Relaxed structures from a DFT study of Mo(C6H6)(CO)2 adsorbed on Mo(110)

They can include metastable forms and reference structures, such as a clean host or a free molecule. Learned potentials proposed many of the starting structures, and made any amorphous part.

A slab (C8H6Mo101O2), relaxed in rev-vdW-DF2 with the first 50 atoms held:
117
Lattice="13.6343 0 0 -4.5448 12.8545 0 0 0 25" pbc="T T F"
Mo 0 0 6
Mo 2.727 0 6
Mo 5.454 0 6
Mo 8.181 0 6
Mo 10.907 0 6
Mo -0.909 2.571 6
Mo 1.818 2.571 6
Mo 4.545 2.571 6
Mo 7.272 2.571 6
Mo 9.998 2.571 6
Mo -1.818 5.142 6
Mo 0.909 5.142 6
Mo 3.636 5.142 6
Mo 6.363 5.142 6
Mo 9.089 5.142 6
Mo -2.727 7.713 6
Mo 0 7.713 6
Mo 2.727 7.713 6
Mo 5.454 7.713 6
Mo 8.181 7.713 6
Mo -3.636 10.284 6
Mo -0.909 10.284 6
Mo 1.818 10.284 6
Mo 4.545 10.284 6
Mo 7.272 10.284 6
Mo 0.909 1.286 8.226
Mo 3.636 1.286 8.226
Mo 6.363 1.286 8.226
Mo 9.089 1.286 8.226
Mo 11.816 1.286 8.226
Mo 0 3.856 8.226
Mo 2.727 3.856 8.226
Mo 5.454 3.856 8.226
Mo 8.181 3.856 8.226
Mo 10.907 3.856 8.226
Mo -0.909 6.427 8.226
Mo 1.818 6.427 8.226
Mo 4.545 6.427 8.226
Mo 7.272 6.427 8.226
Mo 9.999 6.427 8.226
Mo -1.818 8.998 8.226
Mo 0.909 8.998 8.226
Mo 3.636 8.998 8.226
Mo 6.363 8.998 8.226
Mo 9.089 8.998 8.226
Mo -2.727 11.569 8.226
Mo 0 11.569 8.226
Mo 2.727 11.569 8.226
Mo 5.454 11.569 8.226
Mo 8.181 11.569 8.226
Mo 0.022 0.032 10.429
Mo -0.895 2.59 10.441
Mo 10.022 2.603 10.427
Mo 5.441 7.692 10.432
Mo 1.803 10.265 10.432
Mo 4.522 10.251 10.414
Mo 2.738 0 10.451
Mo 10.914 0.01 10.467
Mo 1.838 2.581 10.457
Mo 4.572 2.558 10.472
Mo 7.286 2.557 10.478
Mo 0.91 5.143 10.459
Mo 3.641 5.134 10.463
Mo 6.366 5.133 10.457
Mo -1.815 5.164 10.456
Mo 9.086 5.152 10.451
Mo -0.009 7.716 10.463
Mo 2.715 7.695 10.454
Mo 8.166 7.728 10.485
Mo 10.886 7.734 10.472
Mo -0.919 10.284 10.457
Mo 7.256 10.276 10.456
Mo 9.98 10.292 10.478
Mo 0.928 12.846 10.485
Mo 3.633 12.838 10.455
Mo 0.946 1.303 12.563
Mo 3.675 1.271 12.607
Mo 9.179 1.355 12.598
Mo 5.464 3.825 12.608
Mo 0.007 3.866 12.581
Mo 2.748 3.857 12.601
Mo 8.192 3.865 12.6
Mo 10.912 3.896 12.562
Mo -0.915 6.448 12.601
Mo 1.807 6.412 12.599
Mo 4.555 6.414 12.581
Mo 7.259 6.394 12.583
Mo 9.973 6.459 12.607
Mo -1.851 8.997 12.608
Mo 0.893 9.003 12.581
Mo 3.614 8.969 12.552
Mo -0.028 11.546 12.583
Mo 5.375 11.462 12.644
Mo -2.723 11.582 12.6
Mo 8.214 11.674 12.599
Mo 6.358 1.262 12.727
Mo 11.844 1.324 12.662
Mo 6.333 8.993 12.658
Mo 9.07 8.986 12.726
Mo 2.731 11.539 12.658
C 6.966 10.771 14.024
C 4.192 12.738 14.02
O 7.438 9.539 14.392
O 2.873 12.763 14.391
Mo 6.216 12.65 14.76
H 12.734 2.147 15.514
C 12.06 1.384 15.903
H 10.31 2.684 15.907
H 9.053 12.7 16.049
C 10.697 1.7 16.173
C 12.557 0.096 16.259
C 9.826 0.714 16.687
H 8.766 0.938 16.809
C 7.142 11.968 16.783
H 7.517 10.963 16.978
C 5.762 12.255 16.97
H 5.081 11.488 17.335

A slab (C8H6Mo101O2), relaxed in rev-vdW-DF2 with the first 50 atoms held:
117
Lattice="13.6343 0 0 -4.5448 12.8545 0 0 0 25" pbc="T T F"
Mo 0 0 6
Mo 2.727 0 6
Mo 5.454 0 6
Mo 8.181 0 6
Mo 10.907 0 6
Mo -0.909 2.571 6
Mo 1.818 2.571 6
Mo 4.545 2.571 6
Mo 7.272 2.571 6
Mo 9.998 2.571 6
Mo -1.818 5.142 6
Mo 0.909 5.142 6
Mo 3.636 5.142 6
Mo 6.363 5.142 6
Mo 9.089 5.142 6
Mo -2.727 7.713 6
Mo 0 7.713 6
Mo 2.727 7.713 6
Mo 5.454 7.713 6
Mo 8.181 7.713 6
Mo -3.636 10.284 6
Mo -0.909 10.284 6
Mo 1.818 10.284 6
Mo 4.545 10.284 6
Mo 7.272 10.284 6
Mo 0.909 1.286 8.226
Mo 3.636 1.286 8.226
Mo 6.363 1.286 8.226
Mo 9.089 1.286 8.226
Mo 11.816 1.286 8.226
Mo 0 3.856 8.226
Mo 2.727 3.856 8.226
Mo 5.454 3.856 8.226
Mo 8.181 3.856 8.226
Mo 10.907 3.856 8.226
Mo -0.909 6.427 8.226
Mo 1.818 6.427 8.226
Mo 4.545 6.427 8.226
Mo 7.272 6.427 8.226
Mo 9.999 6.427 8.226
Mo -1.818 8.998 8.226
Mo 0.909 8.998 8.226
Mo 3.636 8.998 8.226
Mo 6.363 8.998 8.226
Mo 9.089 8.998 8.226
Mo -2.727 11.569 8.226
Mo 0 11.569 8.226
Mo 2.727 11.569 8.226
Mo 5.454 11.569 8.226
Mo 8.181 11.569 8.226
Mo 0.023 0.033 10.414
Mo 2.742 0.019 10.432
Mo -0.897 2.591 10.432
Mo 5.44 7.693 10.441
Mo 8.158 7.682 10.429
Mo 4.522 10.251 10.427
Mo 5.463 0 10.457
Mo 10.922 0.008 10.455
Mo 7.293 2.549 10.472
Mo 1.83 2.588 10.454
Mo 4.554 2.568 10.463
Mo 10.013 2.555 10.485
Mo 0.903 5.15 10.463
Mo 3.635 5.141 10.459
Mo 6.36 5.12 10.457
Mo 9.093 5.132 10.451
Mo -1.821 5.151 10.457
Mo -0.027 7.726 10.472
Mo 2.707 7.702 10.457
Mo 10.893 7.727 10.478
Mo -3.633 10.301 10.456
Mo -0.928 10.292 10.485
Mo 1.807 10.284 10.451
Mo 7.264 10.274 10.468
Mo 3.654 12.845 10.478
Mo 0.93 1.315 12.552
Mo 3.652 1.281 12.581
Mo 6.396 1.286 12.608
Mo 5.46 3.836 12.601
Mo 8.207 3.824 12.607
Mo -0.01 3.87 12.581
Mo 2.738 3.872 12.599
Mo 10.92 3.89 12.583
Mo 1.797 6.426 12.601
Mo 4.538 6.418 12.581
Mo 7.267 6.387 12.563
Mo 9.988 6.419 12.6
Mo -0.919 6.459 12.608
Mo 9.002 8.932 12.599
Mo 0.871 9.012 12.607
Mo 3.6 8.98 12.562
Mo 5.417 11.461 12.598
Mo 0.027 11.592 12.583
Mo 2.722 11.556 12.6
Mo 8.255 11.678 12.644
Mo 9.11 1.298 12.727
Mo 11.846 1.292 12.658
Mo -1.812 9.021 12.726
Mo 6.336 8.959 12.662
Mo -2.732 11.598 12.658
C 9.437 10.41 14.024
C 6.657 12.368 14.02
O 10.74 0.749 14.392
O -2.879 10.375 14.393
Mo 7.415 10.489 14.76
H 5.896 7.821 15.516
C 6.374 8.721 15.904
H 4.544 9.905 15.897
H 8.352 7.82 16.061
C 5.601 9.889 16.166
C 7.753 8.707 16.266
C 6.218 11.051 16.678
C 8.367 9.868 16.79
H 5.638 11.966 16.795
H 9.439 9.868 16.99
C 7.614 11.06 16.969
H 8.094 11.968 17.334

A slab (C8H6Mo101O2), relaxed in rev-vdW-DF2 with the first 50 atoms held:
117
Lattice="13.6343 0 0 -4.5448 12.8545 0 0 0 25" pbc="T T F"
Mo 0 0 6
Mo 2.727 0 6
Mo 5.454 0 6
Mo 8.181 0 6
Mo 10.907 0 6
Mo -0.909 2.571 6
Mo 1.818 2.571 6
Mo 4.545 2.571 6
Mo 7.272 2.571 6
Mo 9.998 2.571 6
Mo -1.818 5.142 6
Mo 0.909 5.142 6
Mo 3.636 5.142 6
Mo 6.363 5.142 6
Mo 9.089 5.142 6
Mo -2.727 7.713 6
Mo 0 7.713 6
Mo 2.727 7.713 6
Mo 5.454 7.713 6
Mo 8.181 7.713 6
Mo -3.636 10.284 6
Mo -0.909 10.284 6
Mo 1.818 10.284 6
Mo 4.545 10.284 6
Mo 7.272 10.284 6
Mo 0.909 1.286 8.226
Mo 3.636 1.286 8.226
Mo 6.363 1.286 8.226
Mo 9.089 1.286 8.226
Mo 11.816 1.286 8.226
Mo 0 3.856 8.226
Mo 2.727 3.856 8.226
Mo 5.454 3.856 8.226
Mo 8.181 3.856 8.226
Mo 10.907 3.856 8.226
Mo -0.909 6.427 8.226
Mo 1.818 6.427 8.226
Mo 4.545 6.427 8.226
Mo 7.272 6.427 8.226
Mo 9.999 6.427 8.226
Mo -1.818 8.998 8.226
Mo 0.909 8.998 8.226
Mo 3.636 8.998 8.226
Mo 6.363 8.998 8.226
Mo 9.089 8.998 8.226
Mo -2.727 11.569 8.226
Mo 0 11.569 8.226
Mo 2.727 11.569 8.226
Mo 5.454 11.569 8.226
Mo 8.181 11.569 8.226
Mo 10.898 0 10.448
Mo 1.823 2.583 10.445
Mo 4.575 2.595 10.427
Mo 7.282 2.578 10.436
Mo 3.647 5.16 10.428
Mo -0.922 10.274 10.445
Mo 9.994 10.263 10.442
Mo 9.064 12.819 10.42
Mo 5.443 0.018 10.476
Mo 8.159 0.016 10.475
Mo -0.902 2.569 10.472
Mo 10.002 2.569 10.46
Mo -1.8 5.124 10.472
Mo 0.917 5.132 10.485
Mo 9.099 5.136 10.462
Mo 6.377 5.151 10.458
Mo 0.001 7.709 10.454
Mo 2.725 7.718 10.457
Mo 5.452 7.714 10.458
Mo 8.183 7.707 10.46
Mo 10.91 7.698 10.456
Mo 1.798 10.295 10.476
Mo 4.536 10.287 10.456
Mo 7.258 10.269 10.453
Mo -1.829 12.841 10.464
Mo 5.466 3.874 12.548
Mo 0.827 1.191 12.573
Mo 9.088 1.29 12.587
Mo 11.795 1.278 12.603
Mo 3.637 1.393 12.613
Mo 8.196 3.847 12.587
Mo 2.747 3.874 12.644
Mo 10.934 3.85 12.603
Mo -0.884 6.406 12.603
Mo 4.54 6.435 12.581
Mo 7.287 6.435 12.596
Mo 10.011 6.415 12.6
Mo 1.827 6.476 12.585
Mo -1.805 8.988 12.581
Mo 0.894 9.01 12.599
Mo 3.653 8.998 12.604
Mo 6.356 8.988 12.604
Mo 9.094 8.996 12.579
Mo 2.771 11.524 12.599
Mo 8.149 11.549 12.558
Mo 5.452 11.563 12.599
Mo 0.015 3.879 12.733
Mo -2.741 11.539 12.659
Mo -0.022 11.579 12.692
Mo 6.352 1.266 12.755
C 2.04 2.123 14.003
C 4.817 0.269 14.14
O 1.613 3.367 14.378
Mo 2.749 0.249 14.739
O 5.92 0.731 14.716
H 9.724 10.868 15.547
H -1.524 10.19 15.929
C -3.19 11.592 15.929
H -0.082 0.371 16.051
C -1.848 11.2 16.182
C 0.942 0.058 16.261
C -0.917 12.137 16.685
C 1.874 0.993 16.771
H 0.129 11.853 16.803
C 3.229 0.621 16.966
H 1.561 2.021 16.957
H 3.96 1.347 17.317

A slab (C8H6Mo101O2), relaxed in rev-vdW-DF2 with the first 50 atoms held:
117
Lattice="13.6343 0 0 -4.5448 12.8545 0 0 0 25" pbc="T T F"
Mo 0 0 6
Mo 2.727 0 6
Mo 5.454 0 6
Mo 8.181 0 6
Mo 10.907 0 6
Mo -0.909 2.571 6
Mo 1.818 2.571 6
Mo 4.545 2.571 6
Mo 7.272 2.571 6
Mo 9.998 2.571 6
Mo -1.818 5.142 6
Mo 0.909 5.142 6
Mo 3.636 5.142 6
Mo 6.363 5.142 6
Mo 9.089 5.142 6
Mo -2.727 7.713 6
Mo 0 7.713 6
Mo 2.727 7.713 6
Mo 5.454 7.713 6
Mo 8.181 7.713 6
Mo -3.636 10.284 6
Mo -0.909 10.284 6
Mo 1.818 10.284 6
Mo 4.545 10.284 6
Mo 7.272 10.284 6
Mo 0.909 1.286 8.226
Mo 3.636 1.286 8.226
Mo 6.363 1.286 8.226
Mo 9.089 1.286 8.226
Mo 11.816 1.286 8.226
Mo 0 3.856 8.226
Mo 2.727 3.856 8.226
Mo 5.454 3.856 8.226
Mo 8.181 3.856 8.226
Mo 10.907 3.856 8.226
Mo -0.909 6.427 8.226
Mo 1.818 6.427 8.226
Mo 4.545 6.427 8.226
Mo 7.272 6.427 8.226
Mo 9.999 6.427 8.226
Mo -1.818 8.998 8.226
Mo 0.909 8.998 8.226
Mo 3.636 8.998 8.226
Mo 6.363 8.998 8.226
Mo 9.089 8.998 8.226
Mo -2.727 11.569 8.226
Mo 0 11.569 8.226
Mo 2.727 11.569 8.226
Mo 5.454 11.569 8.226
Mo 8.181 11.569 8.226
Mo 9.973 2.536 10.42
Mo 7.262 2.571 10.448
Mo 3.647 5.149 10.437
Mo -1.813 5.154 10.445
Mo 0.94 5.166 10.427
Mo 0.011 7.731 10.428
Mo 6.358 12.834 10.442
Mo 9.076 12.845 10.445
Mo 2.707 0.011 10.476
Mo 5.445 0.003 10.456
Mo 1.807 2.588 10.476
Mo 4.523 2.587 10.475
Mo 12.714 2.558 10.464
Mo 6.367 5.14 10.46
Mo 9.096 5.14 10.472
Mo -2.719 7.703 10.485
Mo 2.741 7.722 10.458
Mo 5.463 7.707 10.462
Mo 8.198 7.695 10.472
Mo -3.634 10.28 10.454
Mo -0.91 10.289 10.457
Mo 1.816 10.285 10.458
Mo 4.547 10.278 10.46
Mo 7.274 10.269 10.456
Mo 3.623 12.84 10.453
Mo 1.83 6.445 12.548
Mo 3.68 1.241 12.599
Mo 6.361 1.279 12.6
Mo 9.058 1.266 12.558
Mo 8.16 3.849 12.603
Mo 10.826 3.762 12.573
Mo 5.453 3.861 12.587
Mo 0.001 3.965 12.613
Mo -0.889 6.446 12.644
Mo 4.56 6.418 12.587
Mo 7.298 6.421 12.604
Mo -1.809 9.047 12.585
Mo 0.905 9.006 12.58
Mo 3.651 9.006 12.596
Mo 6.375 8.986 12.6
Mo 9.114 8.977 12.603
Mo -2.741 11.581 12.599
Mo 0.018 11.569 12.604
Mo 2.72 11.559 12.604
Mo 5.458 11.567 12.579
Mo 8.194 11.559 12.581
Mo 0.887 1.295 12.692
Mo 11.803 1.256 12.659
Mo 10.014 6.45 12.733
Mo 2.716 3.837 12.755
C -1.596 4.694 14.003
C 1.181 2.84 14.14
O -2.024 5.938 14.377
Mo -0.887 2.82 14.74
O 2.284 3.302 14.716
H 10.618 0.599 15.549
C 11.344 1.317 15.93
H 8.456 12.758 15.926
H 9.921 2.962 16.055
C 12.684 0.916 16.18
C 10.942 2.641 16.264
C -0.011 1.845 16.683
H 1.032 1.554 16.798
C 11.881 3.569 16.774
C -0.4 3.186 16.966
H 11.576 4.599 16.961
H 0.337 3.907 17.317
